Relaxed structures from a DFT study of NF3 adsorbed on bare θ-TaN(0001), ending in Ta

They can include metastable forms and reference structures, such as a clean host or a free molecule. Learned potentials proposed many of the starting structures, and made any amorphous part.

A slab (F3N37Ta48), relaxed in r2SCAN+rVV10 with the first 36 atoms held:
88
Lattice="10.1499 0 0 -5.0749 8.79 0 0 0 26" pbc="T T F"
Ta 0 0 5
Ta 5.075 0 5
Ta 2.537 1.465 5
Ta 7.612 1.465 5
Ta 0 2.93 5
Ta 5.075 2.93 5
Ta -2.537 4.395 5
Ta 2.537 4.395 5
Ta 0 5.86 5
Ta 5.075 5.86 5
Ta -2.537 7.325 5
Ta 2.537 7.325 5
N 3.383 0 6.44
N 8.458 0 6.44
N 0.846 1.465 6.44
N 5.921 1.465 6.44
N -1.692 2.93 6.44
N 3.383 2.93 6.44
N 0.846 4.395 6.44
N 5.921 4.395 6.44
N -1.692 5.86 6.44
N 3.383 5.86 6.44
N -4.229 7.325 6.44
N 0.846 7.325 6.44
Ta 0 0 7.88
Ta 5.075 0 7.88
Ta 2.537 1.465 7.88
Ta 7.612 1.465 7.88
Ta 0 2.93 7.88
Ta 5.075 2.93 7.88
Ta -2.537 4.395 7.88
Ta 2.537 4.395 7.88
Ta 0 5.86 7.88
Ta 5.075 5.86 7.88
Ta -2.537 7.325 7.88
Ta 2.537 7.325 7.88
N 8.458 -0.001 9.322
N 0.845 1.464 9.322
N 5.92 1.464 9.322
N 3.383 2.929 9.322
N 8.457 2.93 9.324
N 0.845 4.394 9.322
N 5.922 4.394 9.324
N -1.693 5.858 9.324
N 3.383 5.859 9.322
N -4.229 7.324 9.322
N 0.845 7.324 9.322
N -1.692 8.789 9.322
Ta 0 0.001 10.767
Ta 2.538 1.465 10.768
Ta 7.611 1.466 10.77
Ta -0.001 2.932 10.77
Ta 5.077 2.93 10.77
Ta 2.538 4.395 10.767
Ta 7.612 4.394 10.774
Ta -0.001 5.858 10.77
Ta 5.077 5.86 10.77
Ta -2.538 7.323 10.769
Ta 2.537 7.325 10.768
Ta -0.001 8.789 10.768
N 8.455 0 12.174
N 0.844 1.466 12.174
N 5.918 1.461 12.177
N 3.385 2.927 12.174
N 8.456 2.932 12.189
N 0.849 4.394 12.177
N 5.923 4.394 12.189
N -1.694 5.855 12.187
N 3.385 5.859 12.174
N 0.845 7.321 12.174
N 5.918 7.327 12.177
N -1.694 8.787 12.174
Ta 10.148 -0.001 13.644
Ta 7.619 1.446 13.641
Ta 2.536 1.462 13.647
Ta 0.012 2.914 13.641
Ta 5.055 2.926 13.641
Ta 2.538 4.393 13.644
Ta 0.009 5.87 13.641
Ta 5.055 5.862 13.641
Ta -2.534 7.338 13.641
Ta 2.535 7.322 13.647
Ta -0.002 8.786 13.645
Ta 7.612 4.394 13.7
N 7.599 4.372 16.027
F 6.973 3.295 16.658
F -1.316 4.362 16.674
F 6.979 5.44 16.674

A slab (F3N37Ta48), relaxed in r2SCAN+rVV10 with the first 36 atoms held:
88
Lattice="10.1499 0 0 -5.0749 8.79 0 0 0 26" pbc="T T F"
Ta 0 0 5
Ta 5.075 0 5
Ta 2.537 1.465 5
Ta 7.612 1.465 5
Ta 0 2.93 5
Ta 5.075 2.93 5
Ta -2.537 4.395 5
Ta 2.537 4.395 5
Ta 0 5.86 5
Ta 5.075 5.86 5
Ta -2.537 7.325 5
Ta 2.537 7.325 5
N 3.383 0 6.44
N 8.458 0 6.44
N 0.846 1.465 6.44
N 5.921 1.465 6.44
N -1.692 2.93 6.44
N 3.383 2.93 6.44
N 0.846 4.395 6.44
N 5.921 4.395 6.44
N -1.692 5.86 6.44
N 3.383 5.86 6.44
N -4.229 7.325 6.44
N 0.846 7.325 6.44
Ta 0 0 7.88
Ta 5.075 0 7.88
Ta 2.537 1.465 7.88
Ta 7.612 1.465 7.88
Ta 0 2.93 7.88
Ta 5.075 2.93 7.88
Ta -2.537 4.395 7.88
Ta 2.537 4.395 7.88
Ta 0 5.86 7.88
Ta 5.075 5.86 7.88
Ta -2.537 7.325 7.88
Ta 2.537 7.325 7.88
N 3.383 -0.001 9.322
N 8.457 0 9.324
N 0.845 1.464 9.322
N 5.922 1.464 9.324
N 3.383 2.929 9.322
N 8.457 2.928 9.324
N 0.845 4.394 9.322
N 5.921 4.394 9.322
N -1.692 5.859 9.322
N 3.383 5.859 9.322
N 0.845 7.324 9.322
N 5.92 7.324 9.322
Ta -0.001 0.002 10.77
Ta 5.077 0 10.77
Ta 2.538 1.465 10.767
Ta 7.612 1.464 10.774
Ta -0.001 2.928 10.769
Ta 5.077 2.93 10.77
Ta 2.537 4.395 10.768
Ta 7.611 4.393 10.769
Ta -0.001 5.859 10.768
Ta 5.075 5.861 10.767
Ta -2.537 7.325 10.768
Ta 2.536 7.326 10.77
N 8.456 0.002 12.189
N 0.849 1.464 12.177
N 5.923 1.464 12.189
N 3.385 2.929 12.174
N 8.455 2.925 12.187
N 0.845 4.391 12.174
N 5.918 4.397 12.177
N -1.694 5.857 12.174
N 3.38 5.86 12.174
N 0.843 7.321 12.177
N 5.919 7.326 12.174
N -1.69 8.787 12.174
Ta 2.537 1.463 13.644
Ta 0.009 2.94 13.641
Ta 5.055 2.932 13.641
Ta -2.534 4.408 13.641
Ta 2.535 4.392 13.647
Ta -0.002 5.856 13.645
Ta 5.073 5.859 13.644
Ta -2.539 7.322 13.647
Ta 2.544 7.306 13.641
Ta -5.063 8.774 13.641
Ta -0.02 8.786 13.641
Ta 7.612 1.464 13.7
N 7.601 1.444 16.027
F 6.973 0.368 16.659
F 8.836 1.431 16.673
F 6.983 2.513 16.674

A slab (F3N37Ta48), relaxed in r2SCAN+rVV10 with the first 36 atoms held:
88
Lattice="10.1499 0 0 -5.0749 8.79 0 0 0 26" pbc="T T F"
Ta 0 0 5
Ta 5.075 0 5
Ta 2.537 1.465 5
Ta 7.612 1.465 5
Ta 0 2.93 5
Ta 5.075 2.93 5
Ta -2.537 4.395 5
Ta 2.537 4.395 5
Ta 0 5.86 5
Ta 5.075 5.86 5
Ta -2.537 7.325 5
Ta 2.537 7.325 5
N 3.383 0 6.44
N 8.458 0 6.44
N 0.846 1.465 6.44
N 5.921 1.465 6.44
N -1.692 2.93 6.44
N 3.383 2.93 6.44
N 0.846 4.395 6.44
N 5.921 4.395 6.44
N -1.692 5.86 6.44
N 3.383 5.86 6.44
N -4.229 7.325 6.44
N 0.846 7.325 6.44
Ta 0 0 7.88
Ta 5.075 0 7.88
Ta 2.537 1.465 7.88
Ta 7.612 1.465 7.88
Ta 0 2.93 7.88
Ta 5.075 2.93 7.88
Ta -2.537 4.395 7.88
Ta 2.537 4.395 7.88
Ta 0 5.86 7.88
Ta 5.075 5.86 7.88
Ta -2.537 7.325 7.88
Ta 2.537 7.325 7.88
N 8.456 0 9.324
N 0.847 1.465 9.321
N 5.918 1.461 9.324
N 3.384 2.928 9.324
N 8.455 2.929 9.325
N 0.846 4.398 9.322
N 5.922 4.391 9.325
N -1.692 5.86 9.327
N 3.382 5.861 9.321
N -4.227 7.327 9.322
N 0.845 7.323 9.326
N -1.693 8.788 9.326
Ta 0.004 0.001 10.765
Ta 2.538 1.466 10.767
Ta 7.611 1.46 10.771
Ta -0.003 2.933 10.761
Ta 5.072 2.927 10.771
Ta 2.536 4.399 10.765
Ta 7.609 4.389 10.771
Ta 0.003 5.86 10.774
Ta 5.079 5.859 10.761
Ta -2.539 7.327 10.774
Ta 2.538 7.326 10.767
Ta -0.002 8.786 10.77
N 3.376 0.003 12.214
N 8.458 0.004 12.187
N 0.851 1.476 12.181
N 5.915 1.455 12.181
N 3.387 2.931 12.187
N 8.454 2.921 12.176
N 0.846 4.384 12.173
N 5.915 4.387 12.176
N -1.703 5.84 12.185
N 3.39 5.87 12.181
N 0.852 7.32 12.214
N 5.911 7.32 12.173
Ta 5.097 0.039 13.617
Ta 10.089 0.028 13.633
Ta 2.533 1.481 13.64
Ta 0.052 2.91 13.616
Ta 2.592 4.356 13.633
Ta 5.032 5.895 13.617
Ta 2.554 7.329 13.64
Ta 7.614 1.501 13.662
Ta 5.105 2.949 13.662
Ta -2.52 4.426 13.694
Ta -0.032 5.786 13.678
Ta -2.586 7.261 13.678
N -1.687 5.869 14.827
F 3.446 0.023 14.991
F 0.834 7.39 14.99
F 6.791 2.974 15.144

A slab (F3N37Ta48), relaxed in rev-vdW-DF2 with the first 36 atoms held:
88
Lattice="10.1844 0 0 -5.0922 8.8199 0 0 0 26.0884" pbc="T T F"
Ta 0 0 5.017
Ta 5.092 0 5.017
Ta 2.546 1.47 5.017
Ta 7.638 1.47 5.017
Ta 0 2.94 5.017
Ta 5.092 2.94 5.017
Ta -2.546 4.41 5.017
Ta 2.546 4.41 5.017
Ta 0 5.88 5.017
Ta 5.092 5.88 5.017
Ta -2.546 7.35 5.017
Ta 2.546 7.35 5.017
N 3.394 0 6.462
N 8.487 0 6.462
N 0.849 1.47 6.462
N 5.941 1.47 6.462
N -1.698 2.94 6.462
N 3.395 2.94 6.462
N 0.849 4.41 6.462
N 5.941 4.41 6.462
N -1.698 5.88 6.462
N 3.394 5.88 6.462
N -4.243 7.35 6.462
N 0.849 7.35 6.462
Ta 0 0 7.907
Ta 5.092 0 7.907
Ta 2.546 1.47 7.907
Ta 7.638 1.47 7.907
Ta 0 2.94 7.907
Ta 5.092 2.94 7.907
Ta -2.546 4.41 7.907
Ta 2.546 4.41 7.907
Ta 0 5.88 7.907
Ta 5.092 5.88 7.907
Ta -2.546 7.35 7.907
Ta 2.546 7.35 7.907
N 8.484 0.001 9.354
N 0.848 1.471 9.35
N 5.94 1.47 9.355
N -1.699 2.942 9.357
N 3.397 2.941 9.353
N 0.849 4.413 9.357
N 5.944 4.412 9.363
N -1.7 5.877 9.363
N 3.396 5.879 9.356
N -4.243 7.348 9.359
N 0.848 7.345 9.352
N -1.701 8.818 9.352
Ta 5.089 -0.001 10.792
Ta 10.183 -0.001 10.798
Ta 2.545 1.474 10.796
Ta 7.636 1.468 10.802
Ta 0.003 2.94 10.799
Ta 5.096 2.941 10.806
Ta -2.541 4.408 10.825
Ta 2.55 4.411 10.802
Ta -0.011 5.878 10.811
Ta 5.094 5.881 10.812
Ta 2.542 7.347 10.8
Ta -2.546 7.352 10.815
N 3.408 0.021 12.191
N 8.473 0.008 12.221
N 0.843 1.474 12.211
N 5.93 1.454 12.218
N -1.672 2.907 12.21
N 3.405 2.941 12.225
N 0.859 4.412 12.246
N 5.934 4.405 12.231
N 3.392 5.88 12.23
N 0.839 7.339 12.218
N 5.931 7.361 12.234
N -1.712 5.876 12.261
Ta -0.027 0.07 13.67
Ta 2.565 1.438 13.668
Ta 7.624 1.48 13.699
Ta -0.005 2.912 13.668
Ta 5.071 2.887 13.703
Ta 7.535 4.319 13.745
Ta 2.611 4.42 13.67
Ta 0.013 5.907 13.687
Ta 5.07 5.898 13.719
Ta -2.611 7.378 13.722
Ta 2.55 7.387 13.671
Ta -0.033 8.759 13.662
N -3.206 5.872 14.887
F 0.879 4.407 15.038
F 6.697 2.896 15.224
F -3.232 5.914 16.473

A slab (F3N37Ta48), relaxed in vdW-DF2 with the first 36 atoms held:
88
Lattice="10.427 0 0 -5.2135 9.03 0 0 0 26.7098" pbc="T T F"
Ta 0 0 5.136
Ta 5.214 0 5.136
Ta 2.606 1.505 5.136
Ta 7.82 1.505 5.136
Ta 0 3.01 5.136
Ta 5.214 3.01 5.136
Ta -2.606 4.515 5.136
Ta 2.606 4.515 5.136
Ta 0 6.02 5.136
Ta 5.213 6.02 5.136
Ta -2.606 7.525 5.136
Ta 2.606 7.525 5.136
N 3.475 0 6.616
N 8.689 0 6.616
N 0.869 1.505 6.616
N 6.083 1.505 6.616
N -1.738 3.01 6.616
N 3.475 3.01 6.616
N 0.869 4.515 6.616
N 6.083 4.515 6.616
N -1.738 6.02 6.616
N 3.475 6.02 6.616
N -4.345 7.525 6.616
N 0.869 7.525 6.616
Ta 0 0 8.095
Ta 5.214 0 8.095
Ta 2.606 1.505 8.095
Ta 7.82 1.505 8.095
Ta 0 3.01 8.095
Ta 5.214 3.01 8.095
Ta -2.606 4.515 8.095
Ta 2.606 4.515 8.095
Ta 0 6.02 8.095
Ta 5.213 6.02 8.095
Ta -2.606 7.525 8.095
Ta 2.606 7.525 8.095
N 8.687 0.005 9.575
N 0.866 1.509 9.579
N 6.087 1.504 9.58
N -1.738 3.012 9.596
N 3.479 3.009 9.571
N 0.863 4.511 9.581
N 6.088 4.515 9.584
N -1.745 6.013 9.586
N 3.476 6.022 9.575
N -4.345 7.525 9.586
N 0.867 7.522 9.574
N -1.739 9.027 9.575
Ta 2.613 1.508 11.047
Ta 2.605 4.515 11.045
Ta 2.601 7.528 11.049
Ta 0.002 9.026 11.049
Ta 0.002 0.005 11.06
Ta 7.823 1.51 11.073
Ta -0.001 3.012 11.09
Ta 5.222 3.008 11.053
Ta 7.819 4.511 11.091
Ta -0.01 6.008 11.06
Ta 5.211 6.029 11.067
Ta -2.616 7.524 11.072
N 3.485 0.012 12.482
N 8.689 0.013 12.508
N 0.879 1.514 12.504
N 6.099 1.482 12.529
N 3.487 3.003 12.469
N 0.881 4.5 12.509
N 6.061 4.515 12.526
N -1.746 6.026 12.528
N 3.454 6.025 12.475
N 0.866 7.508 12.486
N 6.056 7.554 12.496
N -1.723 3.012 12.589
Ta 2.594 1.444 13.979
Ta 7.853 1.445 14.031
Ta 5.127 2.984 13.984
Ta 2.633 4.478 13.976
Ta 0.094 6.058 13.994
Ta 2.657 7.484 13.994
Ta 0.029 8.958 13.987
Ta 5.2 9.025 13.994
Ta 7.762 4.523 14.1
Ta 5.121 5.884 14.06
Ta -2.445 7.544 14.064
Ta 0.14 2.994 14.237
N -3.598 6.244 15.02
F 6.039 1.506 15.388
F 8.178 3.046 15.526
F 0.25 3.035 16.161

A slab (F3N37Ta48), relaxed in rev-vdW-DF2 with the first 36 atoms held:
88
Lattice="10.1844 0 0 -5.0922 8.8199 0 0 0 26.0884" pbc="T T F"
Ta 0 0 5.017
Ta 5.092 0 5.017
Ta 2.546 1.47 5.017
Ta 7.638 1.47 5.017
Ta 0 2.94 5.017
Ta 5.092 2.94 5.017
Ta -2.546 4.41 5.017
Ta 2.546 4.41 5.017
Ta 0 5.88 5.017
Ta 5.092 5.88 5.017
Ta -2.546 7.35 5.017
Ta 2.546 7.35 5.017
N 3.394 0 6.462
N 8.487 0 6.462
N 0.849 1.47 6.462
N 5.941 1.47 6.462
N -1.698 2.94 6.462
N 3.395 2.94 6.462
N 0.849 4.41 6.462
N 5.941 4.41 6.462
N -1.698 5.88 6.462
N 3.394 5.88 6.462
N -4.243 7.35 6.462
N 0.849 7.35 6.462
Ta 0 0 7.907
Ta 5.092 0 7.907
Ta 2.546 1.47 7.907
Ta 7.638 1.47 7.907
Ta 0 2.94 7.907
Ta 5.092 2.94 7.907
Ta -2.546 4.41 7.907
Ta 2.546 4.41 7.907
Ta 0 5.88 7.907
Ta 5.092 5.88 7.907
Ta -2.546 7.35 7.907
Ta 2.546 7.35 7.907
N 8.489 0.002 9.356
N 0.849 1.469 9.358
N 5.943 1.472 9.354
N -1.695 2.945 9.356
N 3.394 2.937 9.359
N 0.851 4.409 9.357
N 5.94 4.41 9.358
N -1.7 5.88 9.357
N 3.394 5.877 9.355
N 0.85 7.349 9.354
N 5.937 7.349 9.359
N -1.701 8.817 9.354
Ta 5.094 -0.001 10.794
Ta 10.182 0.002 10.807
Ta 2.545 1.458 10.807
Ta 7.643 1.478 10.8
Ta 0.004 2.943 10.808
Ta 5.096 2.937 10.805
Ta -2.549 4.417 10.807
Ta 2.544 4.408 10.81
Ta 0.002 5.881 10.8
Ta 5.086 5.876 10.807
Ta -2.551 7.347 10.806
Ta 2.55 7.351 10.798
N 8.486 0.006 12.223
N 0.85 1.467 12.249
N 5.946 1.461 12.216
N 3.406 2.917 12.22
N -1.685 2.958 12.232
N 0.839 4.413 12.228
N 5.931 4.401 12.25
N -1.692 5.882 12.225
N 3.396 5.887 12.226
N 0.852 7.354 12.222
N -1.684 8.81 12.218
N 5.922 7.351 12.26
Ta 10.152 0.012 13.687
Ta 7.626 1.443 13.668
Ta 2.614 1.504 13.717
Ta 5.057 2.905 13.72
Ta -0.039 2.975 13.686
Ta -2.509 4.388 13.689
Ta 2.556 4.422 13.733
Ta -0.03 5.886 13.68
Ta 5.057 5.905 13.669
Ta -2.486 7.348 13.678
Ta 2.526 7.368 13.671
Ta -0.007 8.812 13.658
N 3.359 3.005 14.873
F 0.79 1.496 15.07
F 5.951 4.507 15.065
F -4.2 7.355 15.063

A slab (F3N37Ta48), relaxed in vdW-DF2 with the first 36 atoms held:
88
Lattice="10.427 0 0 -5.2135 9.03 0 0 0 26.7098" pbc="T T F"
Ta 0 0 5.136
Ta 5.214 0 5.136
Ta 2.606 1.505 5.136
Ta 7.82 1.505 5.136
Ta 0 3.01 5.136
Ta 5.214 3.01 5.136
Ta -2.606 4.515 5.136
Ta 2.606 4.515 5.136
Ta 0 6.02 5.136
Ta 5.213 6.02 5.136
Ta -2.606 7.525 5.136
Ta 2.606 7.525 5.136
N 3.475 0 6.616
N 8.689 0 6.616
N 0.869 1.505 6.616
N 6.083 1.505 6.616
N -1.738 3.01 6.616
N 3.475 3.01 6.616
N 0.869 4.515 6.616
N 6.083 4.515 6.616
N -1.738 6.02 6.616
N 3.475 6.02 6.616
N -4.345 7.525 6.616
N 0.869 7.525 6.616
Ta 0 0 8.095
Ta 5.214 0 8.095
Ta 2.606 1.505 8.095
Ta 7.82 1.505 8.095
Ta 0 3.01 8.095
Ta 5.214 3.01 8.095
Ta -2.606 4.515 8.095
Ta 2.606 4.515 8.095
Ta 0 6.02 8.095
Ta 5.213 6.02 8.095
Ta -2.606 7.525 8.095
Ta 2.606 7.525 8.095
N 8.691 0.002 9.578
N 0.869 1.503 9.582
N 6.085 1.507 9.576
N -1.736 3.015 9.578
N 3.475 3.007 9.582
N 0.872 4.513 9.581
N 6.081 4.515 9.582
N -1.741 6.021 9.579
N 3.475 6.016 9.578
N 0.871 7.524 9.576
N 6.079 7.523 9.582
N -1.743 9.027 9.576
Ta 0.003 9.029 11.05
Ta 10.424 0.002 11.066
Ta 2.604 1.491 11.065
Ta 7.825 1.515 11.057
Ta 0.005 3.013 11.067
Ta 5.218 3.006 11.063
Ta -2.61 4.523 11.066
Ta 2.605 4.51 11.07
Ta 0.003 6.021 11.057
Ta 5.206 6.015 11.066
Ta -2.613 7.522 11.065
Ta 2.611 7.526 11.055
N 8.689 0.009 12.507
N 0.869 1.497 12.54
N 6.09 1.497 12.499
N -1.723 3.037 12.516
N 3.49 2.977 12.505
N 0.859 4.519 12.513
N 6.07 4.502 12.54
N -1.73 6.026 12.509
N 3.478 6.025 12.511
N 0.875 7.53 12.505
N -1.723 9.016 12.501
N 6.055 7.526 12.553
Ta 10.383 0.016 14.02
Ta 7.803 1.473 13.997
Ta -0.055 3.057 14.018
Ta -2.561 4.489 14.022
Ta -0.035 6.028 14.01
Ta 5.166 6.052 13.999
Ta -2.532 7.522 14.012
Ta 2.583 7.548 14.001
Ta -0.009 9.02 13.981
Ta 2.689 1.536 14.053
Ta 5.176 2.962 14.056
Ta 2.619 4.532 14.076
N 3.432 3.081 15.211
F 0.803 1.541 15.423
F 6.091 4.622 15.418
F -4.294 7.533 15.418
